Relaxed point defects in CdHgP4 (P21/c)

Each is one defect in a periodic cell, named by the atoms that it adds and removes. Nearby atoms may have rearranged, and its site needn't be the most stable one. Unless it was free, the lattice is the bulk crystal's, which may come from another functional.

One Hg vacancy (Cd8Hg7P32, charge -2), loosely relaxed in r2SCAN+rVV10:
47
Lattice="1.6611 7.5846 -7.7021 -1.6611 7.5846 7.7021 7.7868 0 7.7153" pbc="T T T"
Cd 1.779 9.588 -4.685
P 1.879 5.65 -4.602
P 3.146 7.403 -4.256
P 3.912 7.067 -2.216
Hg 5.863 8.58 -1.781
Cd 0.906 1.797 -0.821
P 1.066 5.769 -0.785
Cd 0.932 9.506 -0.807
P 1.124 13.293 -0.767
P 2.453 7.435 -0.61
P 2.281 3.981 -0.432
P 2.416 11.557 -0.412
P 6.977 7.731 0.583
P 3.033 4.282 1.619
P 3.028 11.856 1.651
Hg 3.475 6.796 1.791
Hg 5.206 10.698 2.046
Hg 5.173 3.097 2.13
P 5.551 8.118 2.217
Cd 0.072 9.476 3.021
P 0.278 5.599 3.095
P 1.704 3.959 3.314
P 1.566 11.538 3.275
P 1.508 7.384 3.487
P 6.281 7.781 4.27
P 6.17 3.609 4.51
P 6.207 11.21 4.459
P 7.563 9.518 4.627
Cd 7.672 5.651 4.684
P 2.291 6.857 5.482
Hg 2.599 12.081 5.624
Hg 4.157 8.408 5.893
P 4.588 3.475 6.047
P 4.741 10.873 6.073
P 0.844 7.399 7.056
P 5.506 3.58 8.051
P 5.497 11.171 8.122
P 5.305 7.726 8.305
P 6.711 1.802 8.489
P 6.703 9.385 8.475
Cd 6.921 13.331 8.511
Cd 6.883 5.717 8.574
Hg 1.829 6.781 9.449
P 3.886 8.104 9.945
P 4.615 7.758 12.001
P 5.884 9.508 12.338
Cd 6.094 5.654 12.402

One Cd vacancy (Cd7Hg8P32, charge -2), relaxed in r2SCAN+rVV10:
47
Lattice="1.6611 7.5846 -7.7021 -1.6611 7.5846 7.7021 7.7868 0 7.7153" pbc="T T T"
P 1.909 5.645 -4.618
Cd 1.642 9.528 -4.522
P 3.156 7.411 -4.242
P 3.882 7.053 -2.18
Hg 5.966 8.355 -1.77
Cd 0.889 1.867 -0.822
P 1.098 5.829 -0.796
P 1.113 13.332 -0.765
P 2.356 7.607 -0.686
P 2.296 4.026 -0.413
P 2.194 11.462 -0.38
P 7.009 7.748 0.623
P 3.078 4.354 1.619
Hg 3.407 6.941 1.597
P 3.06 11.912 1.603
Hg 5.205 3.106 2.036
Hg 5.163 10.657 2.135
P 5.55 8.105 2.226
Cd 0.054 9.514 2.855
P 0.245 5.644 3.072
P 1.608 3.956 3.227
P 1.611 11.537 3.233
P 1.487 7.411 3.446
P 6.31 7.779 4.277
P 6.199 3.623 4.452
P 6.263 11.131 4.486
Cd 7.707 5.668 4.69
P 7.583 9.45 4.904
P 2.245 7.03 5.484
Hg 2.624 12.09 5.615
Hg 2.489 4.405 5.707
Hg 4.29 8.353 5.937
P 4.736 3.286 6.071
P 4.739 10.863 6.06
P 0.812 7.447 7.096
P 5.495 3.601 8.116
P 5.56 11.119 8.092
P 5.344 7.764 8.317
P 6.833 9.346 8.27
P 6.726 1.837 8.54
Cd 6.904 5.76 8.506
Cd 6.905 13.303 8.519
Hg 1.829 6.823 9.505
P 3.898 8.131 9.934
P 4.663 7.774 11.97
P 5.929 9.541 12.294
Cd 6.069 5.622 12.408

One P vacancy (Cd8Hg8P31, charge +1), relaxed in r2SCAN+rVV10:
47
Lattice="1.6611 7.5846 -7.7021 -1.6611 7.5846 7.7021 7.7868 0 7.7153" pbc="T T T"
P 1.917 5.685 -4.683
Cd 1.7 9.543 -4.71
P 3.132 7.442 -4.269
P 3.883 7.047 -2.214
Hg 5.917 8.417 -1.768
Cd 0.968 1.726 -0.797
P 1.068 5.729 -0.765
Cd 0.822 9.416 -0.815
P 1.198 13.458 -0.83
P 2.403 7.43 -0.617
P 2.285 3.957 -0.358
P 2.229 11.566 -0.383
P 6.98 7.733 0.571
P 3.067 11.919 1.628
P 3.054 4.358 1.668
Hg 3.363 6.918 1.843
Hg 5.131 3.074 2.111
Hg 5.163 10.66 2.062
P 5.525 8.121 2.167
Cd 0.11 9.442 3.032
P 1.523 4.022 3.22
P 0.328 5.855 3.181
P 1.585 11.552 3.204
P 1.599 7.465 3.672
P 6.32 7.749 4.183
P 6.223 3.621 4.458
P 6.154 11.223 4.457
P 7.525 9.538 4.615
Cd 7.741 5.639 4.659
Hg 2.452 4.032 5.604
Hg 2.562 12.065 5.615
Hg 4.625 8.235 6.018
P 4.778 3.338 6.079
P 4.686 10.842 6.066
P 0.979 7.406 6.936
P 5.512 3.589 8.13
P 5.441 11.185 8.113
P 5.308 7.708 8.408
P 6.718 1.8 8.455
P 6.663 9.412 8.515
Cd 6.888 13.297 8.457
Cd 6.911 5.713 8.599
Hg 1.747 6.889 9.395
P 3.831 8.127 9.967
P 4.608 7.793 11.999
P 5.91 9.513 12.349
Cd 6.02 5.672 12.384

One P vacancy (Cd8Hg8P31, charge -1), relaxed in r2SCAN+rVV10:
47
Lattice="1.6611 7.5846 -7.7021 -1.6611 7.5846 7.7021 7.7868 0 7.7153" pbc="T T T"
P 1.915 5.645 -4.705
Cd 1.72 9.524 -4.7
P 3.149 7.418 -4.281
P 3.898 7.065 -2.233
Hg 6.036 8.276 -1.707
Cd 0.874 1.984 -0.911
P 1.067 5.754 -0.792
Cd 0.902 9.342 -0.817
P 2.47 7.406 -0.605
P 2.311 4.015 -0.403
P 1.976 11.554 -0.318
P 7.136 7.616 0.605
P 2.988 11.825 1.59
P 3.026 4.319 1.655
Hg 3.515 6.82 1.801
Hg 5.131 3.017 2.046
Hg 5.197 10.692 2.108
P 5.615 8.094 2.171
Cd 0.053 9.526 3.022
P 0.213 5.655 3.185
P 1.591 3.955 3.289
P 1.611 11.549 3.292
P 1.502 7.403 3.453
P 6.292 7.83 4.254
P 6.043 3.701 4.457
P 6.306 11.366 4.546
Cd 7.698 5.682 4.624
P 7.562 9.573 4.639
P 2.112 7.106 5.554
Hg 2.68 12.127 5.661
Hg 2.453 4.552 5.8
Hg 4.252 8.371 5.91
P 4.622 3.267 6.119
P 4.792 10.879 6.088
P 0.418 7.402 6.89
P 5.491 3.574 8.12
P 5.543 11.181 8.136
Cd 7.553 13.002 8.189
P 5.285 7.699 8.309
P 6.735 1.802 8.455
P 6.688 9.35 8.479
Cd 6.889 5.718 8.596
Hg 1.68 6.807 9.248
P 3.83 8.043 9.907
P 4.655 7.778 11.978
P 5.784 9.639 12.271
Cd 6.43 5.905 12.935

One P vacancy (Cd8Hg8P31, charge -3), relaxed in r2SCAN+rVV10:
47
Lattice="1.6611 7.5846 -7.7021 -1.6611 7.5846 7.7021 7.7868 0 7.7153" pbc="T T T"
P 1.903 5.664 -4.79
Cd 1.706 9.508 -4.689
P 3.155 7.412 -4.299
P 3.89 7.078 -2.241
Hg 6.079 8.283 -1.734
Cd 0.949 1.856 -0.833
P 1.051 5.761 -0.778
Cd 0.97 9.432 -0.789
P 2.461 7.41 -0.604
P 2.287 4.011 -0.39
P 2.046 11.65 -0.322
P 7.064 7.603 0.626
P 3.038 11.856 1.615
P 2.988 4.344 1.674
Hg 3.47 6.857 1.84
Hg 5.141 3.065 2.016
P 5.577 8.137 2.199
Hg 5.19 10.737 2.203
Cd 0.038 9.529 3.011
P 1.591 11.564 3.232
P 1.534 3.975 3.289
P 0.134 5.673 3.268
P 1.471 7.398 3.484
P 6.312 7.786 4.236
P 6.143 3.651 4.447
P 6.298 11.316 4.512
Cd 7.754 5.66 4.602
P 7.561 9.539 4.661
P 2.209 7.072 5.529
Hg 2.635 12.114 5.615
Hg 2.425 4.412 5.778
Hg 4.282 8.365 5.86
P 4.696 3.3 6.095
P 4.772 10.868 6.058
P 0.56 7.304 6.915
P 5.503 3.552 8.131
P 5.525 11.184 8.117
Cd 7.376 13.178 8.057
P 5.275 7.704 8.277
P 6.713 1.758 8.469
P 6.683 9.363 8.458
Cd 6.88 5.715 8.643
Hg 1.728 6.859 9.219
P 3.837 8.097 9.881
P 4.671 7.739 11.949
P 5.844 9.559 12.323
Cd 6.277 5.916 13.091

One P vacancy (Cd8Hg8P31, charge -2, atomic moments summing to 0.5 μB), relaxed in r2SCAN+rVV10:
47
Lattice="1.6611 7.5846 -7.7021 -1.6611 7.5846 7.7021 7.7868 0 7.7153" pbc="T T T"
P 1.908 5.653 -4.758
Cd 1.713 9.514 -4.694
P 3.151 7.412 -4.292
P 3.894 7.071 -2.24
Hg 6.056 8.279 -1.72
Cd 0.904 1.929 -0.87
P 1.059 5.756 -0.786
Cd 0.929 9.376 -0.805
P 2.466 7.405 -0.607
P 2.299 4.014 -0.393
P 2.011 11.585 -0.317
P 7.102 7.608 0.616
P 3.014 11.834 1.602
P 3.007 4.333 1.668
Hg 3.493 6.84 1.818
Hg 5.141 3.045 2.036
P 5.595 8.119 2.182
Hg 5.204 10.726 2.165
Cd 0.042 9.527 3.018
P 0.165 5.665 3.232
P 1.558 3.968 3.29
P 1.599 11.557 3.261
P 1.484 7.4 3.467
P 6.304 7.803 4.241
P 6.09 3.677 4.454
P 6.302 11.338 4.524
Cd 7.729 5.669 4.609
P 7.56 9.553 4.648
P 2.163 7.093 5.542
Hg 2.658 12.12 5.637
Hg 2.426 4.49 5.795
Hg 4.274 8.363 5.883
P 4.653 3.283 6.106
P 4.782 10.87 6.068
P 0.506 7.378 6.91
P 5.494 3.564 8.123
P 5.535 11.181 8.121
Cd 7.475 13.094 8.108
P 5.279 7.7 8.295
P 6.721 1.781 8.463
P 6.684 9.354 8.469
Cd 6.884 5.716 8.619
Hg 1.706 6.825 9.23
P 3.831 8.071 9.895
P 4.661 7.756 11.964
P 5.811 9.598 12.299
Cd 6.375 5.918 13.036

One interstitial Hg atom (Cd8Hg9P32, charge +2), loosely relaxed in r2SCAN+rVV10:
49
Lattice="1.6611 7.5846 -7.7021 -1.6611 7.5846 7.7021 7.7868 0 7.7153" pbc="T T T"
P 1.927 5.688 -4.621
Cd 1.752 9.5 -4.619
P 3.207 7.419 -4.224
P 3.908 7.062 -2.17
Hg 5.928 8.382 -1.692
P 1.198 13.319 -0.898
Cd 0.92 1.814 -0.822
P 1.076 5.698 -0.835
Cd 0.873 9.464 -0.782
P 2.391 7.413 -0.617
P 2.309 3.956 -0.39
P 2.348 11.529 -0.413
P 7.098 7.829 0.604
Hg 5.723 5.234 1.431
P 2.953 4.323 1.694
Hg 3.306 7.065 1.738
P 3.043 11.823 1.653
Hg 5.227 10.729 2.073
P 5.593 8.096 2.212
Hg 4.588 2.586 2.328
P 0.215 5.74 3.03
Cd 0.061 9.563 3.092
P 1.493 4.022 3.302
P 1.587 11.559 3.276
P 1.486 7.455 3.475
P 6.283 7.714 4.279
P 6.255 11.155 4.407
P 6.135 3.55 4.451
Cd 7.69 5.574 4.616
P 7.55 9.442 4.658
P 2.303 7.046 5.483
Hg 2.649 4.5 5.604
Hg 2.615 12.114 5.639
Hg 4.281 8.424 5.906
P 4.76 10.891 5.999
P 4.732 3.274 6.109
P 0.859 7.415 7.083
P 5.801 11.353 7.843
P 5.496 3.67 8.129
P 5.309 7.832 8.297
P 6.763 1.942 8.527
Cd 6.894 5.833 8.459
Cd 7.182 13.572 8.471
P 6.64 9.514 8.563
Hg 1.828 6.701 9.46
P 3.901 7.945 9.985
P 4.615 7.704 12.05
Cd 6.056 5.621 12.337
P 5.86 9.466 12.35

One interstitial Hg atom (Cd8Hg9P32, charge -2), loosely relaxed in r2SCAN+rVV10:
49
Lattice="1.6611 7.5846 -7.7021 -1.6611 7.5846 7.7021 7.7868 0 7.7153" pbc="T T T"
P 1.98 5.618 -4.651
Cd 1.887 9.476 -4.671
P 3.287 7.338 -4.308
P 3.983 6.984 -2.244
Hg 6.063 8.313 -1.779
P 1.119 5.814 -0.858
Cd 0.974 9.44 -0.885
Cd 1.013 1.8 -0.824
P 1.208 13.361 -0.78
P 2.542 7.434 -0.665
P 2.293 4.013 -0.47
P 2.406 11.567 -0.476
P 7.092 7.765 0.605
P 3.074 4.248 1.551
P 3.122 11.82 1.585
Hg 3.529 6.813 1.689
Hg 5.286 10.717 2.056
Hg 5.812 4.863 2.249
P 5.609 8.197 2.164
P 0.252 5.768 3.046
Cd 0.104 9.548 2.983
P 1.578 4.054 3.196
P 1.676 11.521 3.219
Hg 3.739 2.119 3.326
P 1.575 7.459 3.395
P 6.381 7.793 4.192
P 6.317 11.243 4.358
Cd 7.764 5.663 4.63
P 7.644 9.537 4.554
P 6.33 3.564 4.66
P 2.338 7.08 5.433
Hg 2.778 4.539 5.568
Hg 2.681 12.022 5.65
Hg 4.409 8.377 5.833
P 4.87 10.873 5.953
P 4.872 3.276 6.221
P 0.955 7.418 7.106
P 5.579 11.165 7.968
P 5.619 3.626 8.228
P 5.442 7.751 8.195
P 6.813 9.422 8.418
P 6.829 1.825 8.509
Cd 6.977 5.79 8.47
Cd 6.963 13.282 8.488
Hg 2.158 6.628 9.442
P 4.027 8.188 9.854
P 4.732 7.71 11.908
Cd 6.15 5.671 12.41
P 5.991 9.436 12.358

One interstitial Hg atom (Cd8Hg9P32, charge -4), loosely relaxed in r2SCAN+rVV10:
49
Lattice="1.6611 7.5846 -7.7021 -1.6611 7.5846 7.7021 7.7868 0 7.7153" pbc="T T T"
Cd 1.707 9.552 -4.618
P 1.855 5.58 -4.434
P 3.037 7.377 -4.009
P 3.809 7.128 -2.017
Hg 5.9 8.387 -1.598
P 1.203 13.239 -0.964
Cd 0.97 9.589 -0.925
Cd 0.977 1.868 -0.815
P 1.069 5.742 -0.794
P 2.56 11.573 -0.824
P 2.324 7.479 -0.483
P 2.349 4.04 -0.38
P 7.181 7.746 0.57
P 2.749 11.662 1.539
Hg 2.721 1.253 1.682
P 3.049 4.368 1.669
Hg 3.537 6.852 1.737
Hg 4.849 10.381 1.972
Hg 5.22 2.9 2.054
P 5.694 8 2.186
P 0.179 5.787 3.018
Cd -0.073 9.594 3.101
P 1.526 4.084 3.243
P 1.465 7.54 3.25
P 1.519 11.514 3.675
P 6.198 7.791 4.336
P 6.125 11.23 4.376
P 6.153 3.55 4.476
P 7.462 9.543 4.614
Cd 7.568 5.664 4.713
P 2.252 7.214 5.265
Hg 2.818 4.763 5.365
Hg 2.639 12.218 5.844
Hg 4.219 8.586 5.882
P 4.671 3.299 6.086
P 4.769 11.029 6.106
P 0.855 7.386 6.898
P 5.553 7.84 7.917
P 5.394 3.635 8.13
P 5.554 11.291 8.152
Cd 6.856 5.737 8.446
P 6.822 9.531 8.41
P 6.749 1.954 8.485
Cd 7.23 13.365 8.562
Hg 2.461 6.134 9.456
P 4.201 7.914 9.86
P 4.441 7.719 12.205
Cd 5.961 5.699 12.352
P 5.779 9.405 12.435

One interstitial Hg atom (Cd8Hg9P32, charge +1, atomic moments summing to 0.6 μB), relaxed in r2SCAN+rVV10:
49
Lattice="1.6611 7.5846 -7.7021 -1.6611 7.5846 7.7021 7.7868 0 7.7153" pbc="T T T"
Cd 1.749 9.494 -4.665
P 1.911 5.66 -4.618
P 3.177 7.402 -4.239
P 3.918 7.039 -2.197
Hg 5.929 8.371 -1.704
Cd 0.899 1.828 -0.866
P 1.161 13.353 -0.859
P 1.07 5.742 -0.835
Cd 0.917 9.449 -0.845
P 2.44 7.414 -0.62
P 2.275 3.972 -0.428
P 2.324 11.561 -0.42
P 7.043 7.808 0.611
P 3.04 11.863 1.635
P 2.94 4.317 1.652
Hg 3.399 6.954 1.756
Hg 5.928 5.214 1.936
Hg 5.22 10.784 2.071
Hg 4.616 2.592 2.208
P 5.552 8.218 2.201
Cd 0.075 9.539 3.03
P 0.209 5.707 3.058
P 1.51 3.995 3.282
P 1.596 11.547 3.265
P 1.493 7.426 3.455
P 6.284 7.799 4.246
P 6.232 11.223 4.405
P 6.104 3.567 4.497
Cd 7.659 5.623 4.629
P 7.557 9.527 4.617
P 2.284 7.051 5.478
Hg 2.641 4.505 5.618
Hg 2.631 12.085 5.648
Hg 4.278 8.433 5.866
P 4.782 10.892 6.017
P 4.719 3.269 6.15
P 0.842 7.442 7.083
P 5.737 11.24 7.919
P 5.511 3.652 8.147
P 5.319 7.774 8.269
P 6.752 1.891 8.497
Cd 6.91 5.796 8.488
P 6.717 9.407 8.487
Cd 7.078 13.463 8.477
Hg 1.788 6.758 9.469
P 3.917 7.948 9.957
P 4.62 7.746 12.029
P 5.867 9.511 12.308
Cd 6.05 5.665 12.366

One interstitial Cd atom (Cd9Hg8P32, charge +2), loosely relaxed in r2SCAN+rVV10:
49
Lattice="1.6611 7.5846 -7.7021 -1.6611 7.5846 7.7021 7.7868 0 7.7153" pbc="T T T"
Cd 1.775 9.523 -4.652
P 1.919 5.68 -4.642
P 3.206 7.414 -4.258
P 3.925 7.063 -2.206
Hg 5.934 8.398 -1.716
P 1.186 13.311 -0.883
Cd 0.932 1.829 -0.842
P 1.104 5.694 -0.791
Cd 0.817 9.472 -0.783
P 2.382 7.442 -0.675
P 2.36 3.96 -0.414
P 2.34 11.512 -0.433
P 7.097 7.769 0.579
P 3.051 11.774 1.63
P 3.046 4.345 1.651
Hg 3.189 7.301 1.683
Cd 5.648 5.191 1.905
Hg 4.526 2.437 2.143
Hg 5.302 10.809 2.102
P 5.622 7.954 2.23
P 0.243 5.718 3.022
Cd 0.042 9.582 3.07
P 1.568 4.027 3.259
P 1.588 11.553 3.256
P 1.457 7.472 3.484
P 6.32 7.724 4.321
P 6.132 3.617 4.43
P 6.249 11.176 4.431
P 7.578 9.477 4.634
Cd 7.759 5.598 4.685
P 2.313 7.053 5.479
Hg 2.627 4.506 5.6
Hg 2.629 12.119 5.578
Hg 4.27 8.468 5.918
P 4.749 10.927 6.033
P 4.72 3.292 6.079
P 0.859 7.411 7.079
P 5.586 11.361 8.012
P 5.515 3.628 8.115
P 5.331 7.831 8.298
Cd 7.122 13.457 8.44
P 6.767 1.881 8.499
Cd 6.885 5.811 8.467
P 6.644 9.528 8.556
Hg 1.835 6.649 9.448
P 3.934 7.871 9.987
P 4.646 7.741 12.056
Cd 6.082 5.627 12.337
P 5.857 9.536 12.329

One interstitial Cd atom (Cd9Hg8P32, charge -2), loosely relaxed in r2SCAN+rVV10:
49
Lattice="1.6611 7.5846 -7.7021 -1.6611 7.5846 7.7021 7.7868 0 7.7153" pbc="T T T"
Cd 1.868 9.559 -4.796
P 1.896 5.698 -4.6
P 3.171 7.421 -4.246
P 3.913 7.127 -2.197
Hg 5.843 8.578 -1.849
P 2.058 4.03 -1.732
Cd 0.607 1.518 -1.032
P 1.068 5.846 -1.006
Cd 0.98 9.379 -0.953
P 1.033 13.351 -0.767
P 2.531 7.401 -0.526
P 2.282 11.588 -0.411
Cd 1.357 3.437 0.647
P 6.679 7.643 0.613
P 8.267 9.157 0.791
P 2.97 11.913 1.619
Hg 5.144 10.812 2.031
Hg 5.18 3.004 2.059
P 3.106 4.305 2.095
P 5.384 8.254 2.234
Hg 3.617 6.63 2.393
Cd 0.136 9.584 3.009
P 0.28 5.605 3.241
P 1.609 11.607 3.326
P 1.42 7.427 3.636
P 1.638 3.963 3.711
P 6.233 7.957 4.217
P 6.175 3.712 4.501
Cd 7.561 5.848 4.546
P 7.587 9.64 4.516
P 6.182 11.302 4.478
P 2.196 7.157 5.657
Hg 2.796 12.245 5.805
Hg 2.688 4.655 5.902
Hg 4.299 8.433 5.959
P 4.802 10.908 6.146
P 4.793 3.387 6.178
P 0.71 7.457 7.22
P 5.576 3.495 8.221
P 5.583 11.131 8.18
P 5.433 7.644 8.294
P 6.81 9.34 8.45
Cd 7.085 5.623 8.569
Cd 6.839 13.387 8.58
Hg 1.816 6.796 9.5
P 3.91 8.063 9.826
P 4.539 7.83 11.907
P 5.815 9.559 12.18
Cd 5.994 5.772 12.4

One interstitial Cd atom (Cd9Hg8P32, charge -4), loosely relaxed in r2SCAN+rVV10:
49
Lattice="1.6611 7.5846 -7.7021 -1.6611 7.5846 7.7021 7.7868 0 7.7153" pbc="T T T"
Cd 1.699 9.569 -4.633
P 1.863 5.634 -4.445
P 3.053 7.43 -3.991
P 3.804 7.121 -1.979
Hg 5.855 8.426 -1.557
Cd 0.964 9.604 -0.911
P 1.209 13.275 -0.931
Cd 0.949 1.866 -0.775
P 1.046 5.72 -0.79
P 2.558 11.598 -0.826
P 2.299 7.46 -0.464
P 2.33 4.018 -0.397
P 7.156 7.763 0.601
P 2.731 11.662 1.53
Cd 2.721 1.135 1.702
P 2.996 4.31 1.667
Hg 3.549 6.775 1.754
Hg 4.815 10.367 1.985
Hg 5.132 2.787 2.071
P 5.67 8.003 2.198
P 0.153 5.806 3.015
Cd -0.111 9.604 3.102
P 1.445 7.555 3.234
P 1.488 4.088 3.253
P 1.496 11.538 3.648
P 6.199 7.799 4.334
P 6.139 11.243 4.382
P 6.13 3.539 4.468
P 7.467 9.546 4.613
Cd 7.563 5.655 4.703
Hg 2.837 4.811 5.345
P 2.235 7.237 5.254
Hg 4.177 8.637 5.842
Hg 2.633 12.206 5.83
P 4.655 3.322 6.096
P 4.778 11.056 6.108
P 0.865 7.428 6.93
P 5.551 7.844 7.855
P 5.359 3.648 8.141
P 5.517 11.285 8.182
Cd 6.821 5.742 8.45
P 6.793 9.528 8.409
P 6.718 1.974 8.502
Cd 7.199 13.375 8.568
Hg 2.48 6.095 9.492
P 4.215 7.867 9.885
P 4.416 7.715 12.263
Cd 5.964 5.716 12.378
P 5.758 9.397 12.46

One interstitial Cd atom (Cd9Hg8P32, charge +1, atomic moments summing to 0.6 μB), loosely relaxed in r2SCAN+rVV10:
49
Lattice="1.6611 7.5846 -7.7021 -1.6611 7.5846 7.7021 7.7868 0 7.7153" pbc="T T T"
Cd 1.764 9.501 -4.681
P 1.91 5.659 -4.626
P 3.181 7.402 -4.259
P 3.92 7.047 -2.214
Hg 5.931 8.394 -1.743
Cd 0.905 1.839 -0.869
P 1.086 5.752 -0.793
Cd 0.869 9.456 -0.832
P 1.131 13.348 -0.835
P 2.439 7.441 -0.636
P 2.303 3.982 -0.449
P 2.312 11.557 -0.436
P 7.034 7.772 0.591
P 3.002 4.326 1.618
P 3.041 11.851 1.615
Hg 3.362 6.999 1.73
Hg 4.704 2.59 2.076
Hg 5.225 10.778 2.078
Cd 5.837 5.288 2.168
P 5.569 8.174 2.205
Cd 0.08 9.54 3.024
P 0.233 5.671 3.067
P 1.57 3.981 3.261
P 1.599 11.549 3.251
P 1.487 7.417 3.446
P 6.308 7.797 4.264
P 6.222 11.229 4.416
P 6.142 3.615 4.488
P 7.573 9.543 4.606
Cd 7.726 5.651 4.686
P 2.281 7.048 5.474
Hg 2.634 4.503 5.618
Hg 2.641 12.094 5.612
Hg 4.277 8.435 5.877
P 4.771 10.898 6.025
P 4.731 3.289 6.128
P 0.832 7.436 7.077
P 5.525 11.223 8.046
P 5.513 3.62 8.142
P 5.346 7.764 8.268
P 6.75 1.853 8.483
Cd 6.905 5.768 8.513
P 6.699 9.439 8.501
Cd 7.002 13.362 8.48
Hg 1.8 6.741 9.454
P 3.932 7.929 9.937
P 4.632 7.765 12.014
P 5.874 9.537 12.295
Cd 6.056 5.67 12.371

One interstitial Cd atom (Cd9Hg8P32, charge -1, atomic moments summing to 0.5 μB), loosely relaxed in r2SCAN+rVV10:
49
Lattice="1.6611 7.5846 -7.7021 -1.6611 7.5846 7.7021 7.7868 0 7.7153" pbc="T T T"
P 1.914 5.701 -4.591
Cd 1.804 9.559 -4.642
P 3.181 7.428 -4.218
P 3.932 7.101 -2.166
P 1.963 4.014 -1.766
Hg 5.904 8.492 -1.741
Cd 0.635 1.486 -1.008
P 1.016 5.849 -1.008
Cd 0.937 9.389 -0.883
P 1.057 13.319 -0.787
P 2.485 7.389 -0.545
P 2.297 11.561 -0.396
Cd 1.484 3.466 0.627
P 6.862 7.718 0.655
P 3.001 11.917 1.626
Hg 3.458 6.795 1.992
Hg 5.231 3.056 2.109
P 3.162 4.358 2.118
Hg 5.158 10.787 2.076
P 5.426 8.239 2.206
Cd 0.114 9.579 3.036
P 0.27 5.627 3.202
P 1.618 11.595 3.288
P 1.446 7.435 3.579
P 1.636 3.992 3.662
P 6.171 7.896 4.223
P 6.198 3.662 4.524
Cd 7.548 5.824 4.514
P 6.178 11.27 4.495
P 7.523 9.57 4.591
P 2.229 7.118 5.599
Hg 2.726 12.174 5.771
Hg 2.678 4.604 5.887
Hg 4.277 8.436 5.989
P 4.789 3.35 6.171
P 4.771 10.905 6.152
P 0.747 7.415 7.17
P 5.566 3.571 8.207
P 5.564 11.169 8.179
P 5.397 7.687 8.309
P 6.699 1.728 8.54
P 6.774 9.373 8.487
Cd 7.041 5.686 8.558
Cd 6.899 13.378 8.571
Hg 1.818 6.804 9.491
P 3.882 8.097 9.849
P 4.524 7.787 11.919
P 5.813 9.497 12.217
Cd 6.001 5.737 12.387

One interstitial P atom (Cd8Hg8P33, charge +1), loosely relaxed in r2SCAN+rVV10:
49
Lattice="1.6611 7.5846 -7.7021 -1.6611 7.5846 7.7021 7.7868 0 7.7153" pbc="T T T"
Cd 1.737 9.469 -4.785
P 2.104 5.71 -4.716
P 3.297 7.456 -4.137
P 3.959 7.042 -2.105
Hg 5.827 8.618 -1.882
Cd 0.933 1.814 -0.833
P 1.114 5.755 -0.849
Cd 0.941 9.443 -0.816
P 1.303 13.338 -0.677
P 2.478 7.427 -0.543
P 2.313 3.977 -0.384
P 2.451 11.522 -0.327
Cd 7.502 5.72 0.604
P 6.572 7.989 0.6
P 0.333 14.236 1.035
P 3.041 4.34 1.668
P 3.2 11.923 1.681
Hg 3.463 6.844 1.823
Hg 5 2.914 2.137
Hg 5.369 10.909 2.214
P 5.385 8.321 2.372
Cd 0.081 9.556 2.984
P 0.187 5.67 3.114
P 1.544 3.962 3.233
P 1.696 11.535 3.205
P 1.462 7.424 3.401
P 6.402 7.797 4.262
P 6.224 3.686 4.408
Cd 7.816 5.675 4.544
P 7.639 9.569 4.631
P 6.266 11.261 4.571
P 2.318 7.074 5.38
Hg 2.629 4.548 5.533
Hg 2.63 12.083 5.686
Hg 4.462 8.169 5.899
P 4.782 3.424 6.048
P 4.675 10.724 5.996
P 0.998 7.47 7.067
P 5.535 3.642 8.099
P 5.257 10.986 8.073
P 5.376 7.707 8.333
P 6.624 1.772 8.408
Cd 6.97 5.736 8.51
P 6.707 9.419 8.463
Hg 1.926 6.829 9.535
P 3.979 8.066 10
P 4.677 7.823 12.064
P 5.93 9.599 12.328
Cd 6.087 5.726 12.544

One interstitial P atom (Cd8Hg8P33, charge -1), loosely relaxed in r2SCAN+rVV10:
49
Lattice="1.6611 7.5846 -7.7021 -1.6611 7.5846 7.7021 7.7868 0 7.7153" pbc="T T T"
Cd 1.794 9.397 -4.663
P 1.994 5.533 -4.47
P 3.226 7.317 -4.182
P 3.9 7.101 -2.109
Hg 5.94 8.423 -1.704
Hg 4.544 4.803 -1.239
Cd 0.872 1.852 -0.818
Cd 0.844 9.426 -0.843
P 1.071 13.412 -0.775
P 1.022 5.803 -0.747
P 2.416 7.466 -0.532
P 2.236 11.586 -0.464
P 2.2 4.012 -0.307
P 7.078 7.816 0.601
P 6.088 4.761 0.959
P 3.003 11.811 1.581
P 2.853 4.251 1.776
Hg 3.479 6.72 1.843
Hg 5.123 10.604 1.946
Hg 5.001 2.93 2.205
P 5.547 8.085 2.157
Cd 0.054 9.591 3.033
P 0.1 5.731 3.132
P 1.381 3.995 3.338
P 1.735 11.458 3.32
P 1.441 7.423 3.441
P 6.28 7.717 4.19
P 6.312 11.137 4.17
P 6.14 3.606 4.486
P 7.579 9.426 4.558
Cd 7.686 5.611 4.686
P 2.226 7.062 5.469
Hg 2.56 4.478 5.601
P 4.843 10.873 5.748
Hg 4.24 8.453 5.795
P 4.718 3.329 6.105
P 0.826 7.457 7.102
P 5.983 11.33 7.535
P 5.456 3.713 8.123
P 5.244 7.864 8.273
P 6.707 1.963 8.522
P 6.667 9.475 8.483
Cd 6.826 5.874 8.554
Cd 7.072 13.556 8.737
Hg 1.86 6.673 9.486
P 3.809 8.106 9.949
P 4.557 7.765 11.992
P 5.847 9.498 12.336
Cd 5.948 5.663 12.447
